Relaxed structures: amorphous Y0.6La0.4O1.5 on GaN

The learned potential PET-MAD made the insulator by melting and quenching. DFT then relaxed each cell, the stacks only partly.

A periodic stack with two interfaces, and hydrogen caps where the channel is cut (Ga120H18La16N120O69Y24), relaxed in r2SCAN:
367
Lattice="9.5674 5.5237 0 -9.5674 5.5237 0 0 0 47.325" pbc="T T T"
Ga 4.82 8.21 0.021
Ga -4.731 8.301 0.022
Ga -3.173 5.52 0.321
Ga 0.006 11.033 0.329
N 0.001 1.843 0.644
N -7.934 4.617 0.646
N -4.772 4.572 0.642
N -1.569 4.596 0.64
N 1.591 4.578 0.619
N 4.824 4.622 0.629
N 0.032 7.342 0.61
N -6.355 7.357 0.62
N 3.19 7.358 0.638
N -1.579 10.081 0.647
N -3.144 1.821 0.665
N -3.157 7.357 0.7
Ga 3.191 1.844 2.568
Ga 0.001 1.862 2.612
Ga -7.953 4.592 2.614
Ga -4.796 4.589 2.614
Ga -1.571 4.596 2.605
Ga 1.597 4.607 2.556
Ga 4.785 4.616 2.562
Ga -3.186 7.382 2.634
Ga 0.005 7.359 2.552
Ga 3.185 7.356 2.568
Ga 6.385 7.358 2.584
Ga -1.615 10.112 2.607
N 0 0 3.237
N -4.784 2.762 3.237
N -1.595 2.762 3.237
N 1.595 2.762 3.237
N 4.784 2.762 3.237
N -6.378 5.524 3.237
N -3.189 5.524 3.237
N 0 5.524 3.237
N 3.189 5.524 3.237
N 6.378 5.524 3.237
N -1.595 8.286 3.237
N 1.595 8.286 3.237
Ga 0 0 5.194
Ga -4.784 2.762 5.194
Ga -1.595 2.762 5.194
Ga 1.595 2.762 5.194
Ga 4.784 2.762 5.194
Ga -6.378 5.524 5.194
Ga -3.189 5.524 5.194
Ga 0 5.524 5.194
Ga 3.189 5.524 5.194
Ga 6.378 5.524 5.194
Ga -1.595 8.286 5.194
Ga 1.595 8.286 5.194
N -3.189 1.841 5.834
N 0 1.841 5.834
N 3.189 1.841 5.834
N -7.973 4.603 5.834
N -4.784 4.603 5.834
N -1.595 4.603 5.834
N 1.595 4.603 5.834
N 4.784 4.603 5.834
N 7.973 4.603 5.834
N -3.189 7.365 5.834
N 0 7.365 5.834
N 3.189 7.365 5.834
Ga -3.189 1.841 7.792
Ga 0 1.841 7.792
Ga 3.189 1.841 7.792
Ga -7.973 4.603 7.792
Ga -4.784 4.603 7.792
Ga -1.595 4.603 7.792
Ga 1.595 4.603 7.792
Ga 4.784 4.603 7.792
Ga 7.973 4.603 7.792
Ga -3.189 7.365 7.792
Ga 0 7.365 7.792
Ga 3.189 7.365 7.792
N 0 0 8.432
N -4.784 2.762 8.432
N -1.595 2.762 8.432
N 1.595 2.762 8.432
N 4.784 2.762 8.432
N -6.378 5.524 8.432
N -3.189 5.524 8.432
N 0 5.524 8.432
N 3.189 5.524 8.432
N 6.378 5.524 8.432
N -1.595 8.286 8.432
N 1.595 8.286 8.432
Ga 0 0 10.389
Ga -4.784 2.762 10.389
Ga -1.595 2.762 10.389
Ga 1.595 2.762 10.389
Ga 4.784 2.762 10.389
Ga -6.378 5.524 10.389
Ga -3.189 5.524 10.389
Ga 0 5.524 10.389
Ga 3.189 5.524 10.389
Ga 6.378 5.524 10.389
Ga -1.595 8.286 10.389
Ga 1.595 8.286 10.389
N -3.189 1.841 11.029
N 0 1.841 11.029
N 3.189 1.841 11.029
N -7.973 4.603 11.029
N -4.784 4.603 11.029
N -1.595 4.603 11.029
N 1.595 4.603 11.029
N 4.784 4.603 11.029
N 7.973 4.603 11.029
N -3.189 7.365 11.029
N 0 7.365 11.029
N 3.189 7.365 11.029
H -3.189 1.841 12.049
H 0 1.841 12.049
H 3.189 1.841 12.049
H -7.973 4.603 12.049
H -1.595 4.603 12.049
H 4.784 4.603 12.049
H -3.189 7.365 12.049
H 0 7.365 12.049
H 3.189 7.365 12.049
H -3.189 1.841 16.009
H 0 1.841 16.009
H 3.189 1.841 16.009
H -7.973 4.603 16.009
H -1.595 4.603 16.009
H 4.784 4.603 16.009
H -3.189 7.365 16.009
H 0 7.365 16.009
H 3.189 7.365 16.009
N -3.189 1.841 17.029
N 0 1.841 17.029
N 3.189 1.841 17.029
N -7.973 4.603 17.029
N -4.784 4.603 17.029
N -1.595 4.603 17.029
N 1.595 4.603 17.029
N 4.784 4.603 17.029
N 7.973 4.603 17.029
N -3.189 7.365 17.029
N 0 7.365 17.029
N 3.189 7.365 17.029
Ga 0 0 17.669
Ga -4.784 2.762 17.669
Ga -1.595 2.762 17.669
Ga 1.595 2.762 17.669
Ga 4.784 2.762 17.669
Ga -6.378 5.524 17.669
Ga -3.189 5.524 17.669
Ga 0 5.524 17.669
Ga 3.189 5.524 17.669
Ga 6.378 5.524 17.669
Ga -1.595 8.286 17.669
Ga 1.595 8.286 17.669
N 0 0 19.626
N -4.784 2.762 19.626
N -1.595 2.762 19.626
N 1.595 2.762 19.626
N 4.784 2.762 19.626
N -6.378 5.524 19.626
N -3.189 5.524 19.626
N 0 5.524 19.626
N 3.189 5.524 19.626
N 6.378 5.524 19.626
N -1.595 8.286 19.626
N 1.595 8.286 19.626
Ga -3.189 1.841 20.266
Ga 0 1.841 20.266
Ga 3.189 1.841 20.266
Ga -7.973 4.603 20.266
Ga -4.784 4.603 20.266
Ga -1.595 4.603 20.266
Ga 1.595 4.603 20.266
Ga 4.784 4.603 20.266
Ga 7.973 4.603 20.266
Ga -3.189 7.365 20.266
Ga 0 7.365 20.266
Ga 3.189 7.365 20.266
N -3.189 1.841 22.223
N 0 1.841 22.223
N 3.189 1.841 22.223
N -7.973 4.603 22.223
N -4.784 4.603 22.223
N -1.595 4.603 22.223
N 1.595 4.603 22.223
N 4.784 4.603 22.223
N 7.973 4.603 22.223
N -3.189 7.365 22.223
N 0 7.365 22.223
N 3.189 7.365 22.223
Ga 0 0 22.863
Ga -4.784 2.762 22.863
Ga -1.595 2.762 22.863
Ga 1.595 2.762 22.863
Ga 4.784 2.762 22.863
Ga -6.378 5.524 22.863
Ga -3.189 5.524 22.863
Ga 0 5.524 22.863
Ga 3.189 5.524 22.863
Ga 6.378 5.524 22.863
Ga -1.595 8.286 22.863
Ga 1.595 8.286 22.863
N 0 0 24.82
N -4.784 2.762 24.82
N -1.595 2.762 24.82
N 1.595 2.762 24.82
N 4.784 2.762 24.82
N -6.378 5.524 24.82
N -3.189 5.524 24.82
N 0 5.524 24.82
N 3.189 5.524 24.82
N 6.378 5.524 24.82
N -1.595 8.286 24.82
N 1.595 8.286 24.82
Ga -4.809 4.6 25.421
Ga -1.576 4.589 25.45
Ga 4.805 4.592 25.446
Ga -3.191 7.393 25.439
Ga 3.175 7.384 25.412
Ga -3.177 1.834 25.476
Ga 3.18 1.84 25.525
Ga 0.004 1.857 25.507
Ga -7.973 4.607 25.473
Ga 1.575 4.586 25.46
Ga -0.008 7.372 25.484
Ga -1.591 10.125 25.514
N -7.974 4.612 27.389
N -4.812 4.602 27.372
N -1.596 4.617 27.419
N 1.583 4.606 27.44
N 4.783 4.584 27.411
N -3.232 7.381 27.402
N -0.046 7.377 27.402
N 3.139 7.378 27.35
N 6.384 7.35 27.396
N 3.168 1.833 27.483
N 0.007 1.928 27.452
N -1.599 10.115 27.474
Ga -3.217 5.524 27.685
Ga 3.196 5.54 27.7
Ga 0.02 0.058 28.032
Ga 4.775 8.264 27.965
Ga -1.631 2.774 28.147
Ga 4.756 2.757 28.148
Ga -6.409 5.49 28.134
Ga 6.372 5.528 28.134
Ga -0.008 5.569 28.112
Ga -1.637 8.247 28.148
Ga 1.541 8.3 28.069
Ga 1.614 2.79 28.227
O 4.563 8.193 29.713
O 0.173 0.274 29.817
O -6.273 5.36 29.949
O 6.173 5.458 29.922
O 0.051 5.579 29.897
O 1.442 8.354 29.866
O -1.798 2.886 29.951
O -1.845 8.019 29.967
O -4.768 8.247 29.966
O 1.848 2.977 30.085
La -0.303 9.458 31.054
Y -6.195 7.121 31.158
Y 3.133 8.919 31.192
La 6.007 7.466 31.298
La -0.058 2.025 31.405
Y 1.643 5.323 31.427
La -1.677 5.946 31.532
La 5.987 3.9 31.65
O 3.464 6.608 31.84
O -4.566 3.997 32.246
O -0.283 4.139 32.186
O 7.931 5.874 32.197
O 0.327 6.65 32.511
O 1.43 9.562 32.543
O 1.908 1.501 32.857
O -4.938 7.918 32.853
O -1.861 8.3 32.897
O 2.257 4.618 33.54
O 5.728 7.246 33.716
O -2.322 5.535 33.917
Y 3.732 6.303 34.045
Y 0.348 8.11 34.077
Y -7.698 5.322 34.304
Y 7.534 6.082 34.337
Y 3.032 2.794 34.407
La -0.12 4.678 34.434
O 5.593 4.651 34.394
La -3.996 3.926 34.482
La -3.234 7.613 34.728
O 2.508 8.13 34.739
O -1.174 2.591 34.813
O -5.558 5.756 34.86
O -0.183 10.135 34.932
O 1.669 1.511 35.77
O -0.286 6.938 35.819
O 3.413 5.676 36.27
O 4.081 2.829 36.431
Y 5.506 5.038 36.635
O 7.53 6.031 36.649
O -4.582 2.717 36.653
O 0.721 4.131 36.675
O -2.715 8.802 36.688
Y -0.289 2.148 36.827
Y -6.049 6.256 36.931
La 2.752 7.822 37.117
La -0.613 9.794 37.268
O -7.612 4.541 37.357
O -3.781 5.689 37.5
La -0.607 5.811 37.828
Y 2.586 4.281 37.874
O -1.55 3.522 38.314
Y -3.78 3.609 38.366
O 0.211 0.861 38.649
O 1.584 6.242 38.607
La -3.684 7.82 38.63
O 4.814 4.478 38.683
O -1.159 7.935 38.806
O -6.117 6.937 39.148
O -5.827 3.677 39.412
Y -7.521 5.191 39.503
O 1.438 3.764 39.856
O 6.066 7.543 40.067
La -1.075 2.149 40.228
Y 5.846 5.283 40.699
O 8.065 5.472 40.837
O -3.317 8.621 40.766
Y 1.426 5.741 40.884
Y -1.068 8.601 40.929
O 3.645 5.784 41.046
O 0.947 9.726 41.044
La 3.173 2.812 41.137
Y 4.139 8.007 41.211
O -0.314 6.706 41.72
O -7.276 6.679 42.511
O 1.636 4.445 42.725
La -9.448 5.584 42.724
O -0.96 2.202 42.779
O -4.431 3.324 42.898
O 5.748 5.761 42.92
O 2.571 7.527 42.905
O 4.347 3.339 43.087
O -1.138 9.219 43.114
Y 3.517 5.461 43.433
La 0.147 7.362 44.041
Y -3.018 1.966 44.068
Y 0.15 3.611 44.189
Y 6.431 3.803 44.193
Y 3.468 9.039 44.341
Y -6.226 7.412 44.427
O -0.084 5.435 45.396
O -6.186 5.461 45.439
O 1.541 2.526 45.461
O -1.528 2.844 45.466
O 3.134 5.446 45.473
O 6.715 5.577 45.456
O -1.655 8.13 45.466
O 4.937 8.12 45.541
O 1.593 8.553 45.477
O -4.546 8.179 45.565
Ga 0.024 5.51 47.222
Ga 3.201 5.507 47.243
Ga 6.418 5.531 47.249
Ga -1.569 8.233 47.249
Ga -1.604 2.756 47.264
Ga 1.609 2.75 47.3
Ga -6.34 5.523 47.27
Ga 1.612 8.284 47.278

A periodic stack with two interfaces, and hydrogen caps where the channel is cut (Ga120H18La16N120O69Y24), relaxed in r2SCAN:
367
Lattice="9.5674 5.5237 0 -9.5674 5.5237 0 0 0 48.6152" pbc="T T T"
Ga 0.005 0.009 0.007
Ga 6.374 5.572 0.022
Ga -1.608 2.781 0.33
Ga 4.771 2.77 0.324
N -7.967 4.615 0.621
N -4.803 4.593 0.633
N -1.587 4.636 0.641
N 7.959 4.622 0.64
N -0.016 7.39 0.599
N 3.164 7.364 0.562
N -3.235 1.899 0.658
N -0.01 1.856 0.683
N 3.149 1.879 0.662
N 1.578 4.625 0.654
N 4.788 4.622 0.669
N -3.212 7.342 0.671
Ga 0.01 7.373 2.544
Ga 3.179 7.373 2.526
Ga 0.013 1.833 2.631
Ga 3.169 1.834 2.621
Ga -4.788 4.594 2.568
Ga -1.587 4.629 2.61
Ga 1.591 4.61 2.579
Ga 4.779 4.622 2.627
Ga -3.175 7.355 2.625
Ga 6.352 7.372 2.618
Ga -1.592 10.127 2.579
Ga 1.597 10.115 2.558
N 0 0 3.237
N -4.784 2.762 3.237
N -1.595 2.762 3.237
N 1.595 2.762 3.237
N 4.784 2.762 3.237
N -6.378 5.524 3.237
N -3.189 5.524 3.237
N 0 5.524 3.237
N 3.189 5.524 3.237
N 6.378 5.524 3.237
N -1.595 8.286 3.237
N 1.595 8.286 3.237
Ga 0 0 5.194
Ga -4.784 2.762 5.194
Ga -1.595 2.762 5.194
Ga 1.595 2.762 5.194
Ga 4.784 2.762 5.194
Ga -6.378 5.524 5.194
Ga -3.189 5.524 5.194
Ga 0 5.524 5.194
Ga 3.189 5.524 5.194
Ga 6.378 5.524 5.194
Ga -1.595 8.286 5.194
Ga 1.595 8.286 5.194
N -3.189 1.841 5.835
N 0 1.841 5.835
N 3.189 1.841 5.835
N -7.973 4.603 5.835
N -4.784 4.603 5.835
N -1.595 4.603 5.835
N 1.595 4.603 5.835
N 4.784 4.603 5.835
N 7.973 4.603 5.835
N -3.189 7.365 5.835
N 0 7.365 5.835
N 3.189 7.365 5.835
Ga -3.189 1.841 7.792
Ga 0 1.841 7.792
Ga 3.189 1.841 7.792
Ga -7.973 4.603 7.792
Ga -4.784 4.603 7.792
Ga -1.595 4.603 7.792
Ga 1.595 4.603 7.792
Ga 4.784 4.603 7.792
Ga 7.973 4.603 7.792
Ga -3.189 7.365 7.792
Ga 0 7.365 7.792
Ga 3.189 7.365 7.792
N 0 0 8.432
N -4.784 2.762 8.432
N -1.595 2.762 8.432
N 1.595 2.762 8.432
N 4.784 2.762 8.432
N -6.378 5.524 8.432
N -3.189 5.524 8.432
N 0 5.524 8.432
N 3.189 5.524 8.432
N 6.378 5.524 8.432
N -1.595 8.286 8.432
N 1.595 8.286 8.432
Ga 0 0 10.389
Ga -4.784 2.762 10.389
Ga -1.595 2.762 10.389
Ga 1.595 2.762 10.389
Ga 4.784 2.762 10.389
Ga -6.378 5.524 10.389
Ga -3.189 5.524 10.389
Ga 0 5.524 10.389
Ga 3.189 5.524 10.389
Ga 6.378 5.524 10.389
Ga -1.595 8.286 10.389
Ga 1.595 8.286 10.389
N -3.189 1.841 11.029
N 0 1.841 11.029
N 3.189 1.841 11.029
N -7.973 4.603 11.029
N -4.784 4.603 11.029
N -1.595 4.603 11.029
N 1.595 4.603 11.029
N 4.784 4.603 11.029
N 7.973 4.603 11.029
N -3.189 7.365 11.029
N 0 7.365 11.029
N 3.189 7.365 11.029
H -3.189 1.841 12.049
H 0 1.841 12.049
H 3.189 1.841 12.049
H -7.973 4.603 12.049
H -1.595 4.603 12.049
H 4.784 4.603 12.049
H -3.189 7.365 12.049
H 0 7.365 12.049
H 3.189 7.365 12.049
H -3.189 1.841 16.009
H 0 1.841 16.009
H 3.189 1.841 16.009
H -7.973 4.603 16.009
H -1.595 4.603 16.009
H 4.784 4.603 16.009
H -3.189 7.365 16.009
H 0 7.365 16.009
H 3.189 7.365 16.009
N -3.189 1.841 17.029
N 0 1.841 17.029
N 3.189 1.841 17.029
N -7.973 4.603 17.029
N -4.784 4.603 17.029
N -1.595 4.603 17.029
N 1.595 4.603 17.029
N 4.784 4.603 17.029
N 7.973 4.603 17.029
N -3.189 7.365 17.029
N 0 7.365 17.029
N 3.189 7.365 17.029
Ga 0 0 17.669
Ga -4.784 2.762 17.669
Ga -1.595 2.762 17.669
Ga 1.595 2.762 17.669
Ga 4.784 2.762 17.669
Ga -6.378 5.524 17.669
Ga -3.189 5.524 17.669
Ga 0 5.524 17.669
Ga 3.189 5.524 17.669
Ga 6.378 5.524 17.669
Ga -1.595 8.286 17.669
Ga 1.595 8.286 17.669
N 0 0 19.626
N -4.784 2.762 19.626
N -1.595 2.762 19.626
N 1.595 2.762 19.626
N 4.784 2.762 19.626
N -6.378 5.524 19.626
N -3.189 5.524 19.626
N 0 5.524 19.626
N 3.189 5.524 19.626
N 6.378 5.524 19.626
N -1.595 8.286 19.626
N 1.595 8.286 19.626
Ga -3.189 1.841 20.266
Ga 0 1.841 20.266
Ga 3.189 1.841 20.266
Ga -7.973 4.603 20.266
Ga -4.784 4.603 20.266
Ga -1.595 4.603 20.266
Ga 1.595 4.603 20.266
Ga 4.784 4.603 20.266
Ga 7.973 4.603 20.266
Ga -3.189 7.365 20.266
Ga 0 7.365 20.266
Ga 3.189 7.365 20.266
N -3.189 1.841 22.223
N 0 1.841 22.223
N 3.189 1.841 22.223
N -7.973 4.603 22.223
N -4.784 4.603 22.223
N -1.595 4.603 22.223
N 1.595 4.603 22.223
N 4.784 4.603 22.223
N 7.973 4.603 22.223
N -3.189 7.365 22.223
N 0 7.365 22.223
N 3.189 7.365 22.223
Ga 0 0 22.863
Ga -4.784 2.762 22.863
Ga -1.595 2.762 22.863
Ga 1.595 2.762 22.863
Ga 4.784 2.762 22.863
Ga -6.378 5.524 22.863
Ga -3.189 5.524 22.863
Ga 0 5.524 22.863
Ga 3.189 5.524 22.863
Ga 6.378 5.524 22.863
Ga -1.595 8.286 22.863
Ga 1.595 8.286 22.863
N 0 0 24.82
N -4.784 2.762 24.82
N -1.595 2.762 24.82
N 1.595 2.762 24.82
N 4.784 2.762 24.82
N -6.378 5.524 24.82
N -3.189 5.524 24.82
N 0 5.524 24.82
N 3.189 5.524 24.82
N 6.378 5.524 24.82
N -1.595 8.286 24.82
N 1.595 8.286 24.82
Ga -4.808 4.583 25.415
Ga -1.567 4.588 25.419
Ga -3.197 7.386 25.4
Ga 0.003 1.843 25.457
Ga 1.599 4.61 25.486
Ga 4.777 4.611 25.539
Ga 7.982 4.613 25.48
Ga -6.379 7.361 25.478
Ga 0.011 7.362 25.479
Ga 3.177 7.36 25.508
Ga 6.38 7.357 25.474
Ga 1.597 10.121 25.474
N -3.218 7.344 27.345
N 0.007 1.865 27.378
N -4.771 4.543 27.373
N -7.935 4.598 27.406
N -1.583 4.578 27.38
N 1.581 4.624 27.421
N -6.377 7.328 27.416
N 0.001 7.346 27.422
N 6.394 7.323 27.404
N -1.532 10.118 27.438
N 4.778 4.599 27.546
N 3.158 7.371 27.465
Ga -3.188 5.49 27.638
Ga 0.083 0.057 28.038
Ga 1.604 2.78 28.031
Ga -1.617 8.242 27.976
Ga -1.596 2.73 28.059
Ga -6.329 5.482 28.073
Ga -0.021 5.513 28.103
Ga 6.451 5.508 28.12
Ga -4.804 8.221 28.115
Ga 4.803 8.221 28.072
Ga 1.56 8.311 28.13
Ga 3.116 5.551 28.201
O 1.615 2.799 29.84
O -1.862 8.11 29.774
O -1.623 2.797 29.865
O -6.087 5.321 29.889
O -0.22 5.437 29.924
O -9.229 5.696 29.872
O -4.699 8.047 29.931
O 4.882 8.175 29.879
O 6.648 5.438 29.974
O 1.363 8.438 29.982
O 2.984 5.598 30.052
Y 4.802 4.588 30.824
Y -0.808 9.672 30.83
Y -7.527 6.526 30.983
Y -0.001 3.567 31.118
Y 3.328 9.008 31.211
Y -3.13 2.127 31.317
Y 1.03 6.64 31.296
La -3.014 7.015 31.38
O -0.652 7.831 32.219
O 5.398 6.005 32.395
O -3.99 8.654 32.414
O 1.257 2.3 32.578
O -4.552 3.447 32.63
O -7.321 4.937 32.603
O -1.544 3.054 32.676
O 2.421 7.535 32.71
O 8.592 5.045 32.791
O 0.548 5.056 32.865
Y -0.407 1.365 33.822
La 6.573 4.497 34.015
La 0.781 8.999 33.995
La 4.426 7.28 34.139
La 2.365 3.841 34.152
Y -1.181 4.758 34.158
O -3.19 5.81 34.257
La -5.663 5.326 34.498
O 4.327 4.964 34.901
O 7.144 6.677 34.868
O 2.963 1.839 35.069
O 2.877 8.828 35.171
O -0.179 3.029 35.285
O -8.979 5.531 35.434
O -1.663 8.681 35.443
O -1.027 5.713 36.235
La -2.973 6.833 36.368
O 2.135 4.146 36.539
Y 1.384 1.884 36.585
La -2.245 2.485 36.711
O 5.069 7.255 36.708
O -5.101 5.139 36.86
Y 4.235 5.073 37.085
La -0.818 9.803 37.238
Y 3.242 8.425 37.313
Y 0.834 5.613 37.649
O 0.912 8.261 37.59
O -0.889 1.05 37.744
O 5.857 3.666 37.822
O 2.842 6.359 38.062
O -0.495 3.818 38.428
O 2.183 1.49 38.584
O -3.257 6.272 38.86
Y -5.615 5.778 38.978
O -6.491 3.875 39.276
O -1.118 8.925 39.61
La 0.149 1.898 39.712
Y -1.576 5.167 39.768
Y -3.137 8.319 39.75
O 0.454 6.14 39.925
Y 1.122 8.515 39.851
O -8.949 5.229 40.837
O -2.195 3.703 41.207
O -5.286 6.312 41.246
O 6.237 3.669 41.676
O -1.756 6.433 41.684
O 0.635 2.607 41.785
O 1.002 8.144 42.07
Y 0.378 6.12 42.168
La -1.022 9.592 42.184
Y -3.563 5.294 42.324
La -7.509 6.264 42.374
La -1.216 2.817 43.198
La 4.782 3.077 43.409
O -0.338 0.485 43.77
O -3.373 3.802 43.913
O -0.18 4.825 43.922
O -3.897 6.581 44.116
O 2.485 2.543 44.166
O -6.888 4.813 44.229
O -0.653 8.37 44.22
O 2.507 6.371 44.306
O 5.71 4.857 44.385
Y 1.591 8.374 44.544
Y 1.587 4.544 45.41
La -1.64 6.436 45.367
Y -4.779 4.723 45.463
La 7.871 4.729 45.572
Y 4.563 6.354 45.551
Y -7.891 6.48 45.643
O 4.666 8.33 46.624
O 1.489 8.424 46.632
O 0.044 5.486 46.722
O -0.01 0.186 46.817
O 1.402 2.796 46.788
O 3.264 5.193 46.784
O -3.173 5.396 46.79
O -6.218 5.813 46.819
O -1.946 8.289 46.814
O 6.291 5.854 46.863
Ga 1.565 8.312 48.423
Ga 0.018 5.555 48.539
Ga 4.731 8.308 48.476
Ga 1.552 2.812 48.59
Ga -6.376 5.545 48.605
Ga -3.22 5.504 48.59
Ga 3.167 5.503 48.584
Ga -1.627 8.292 48.598
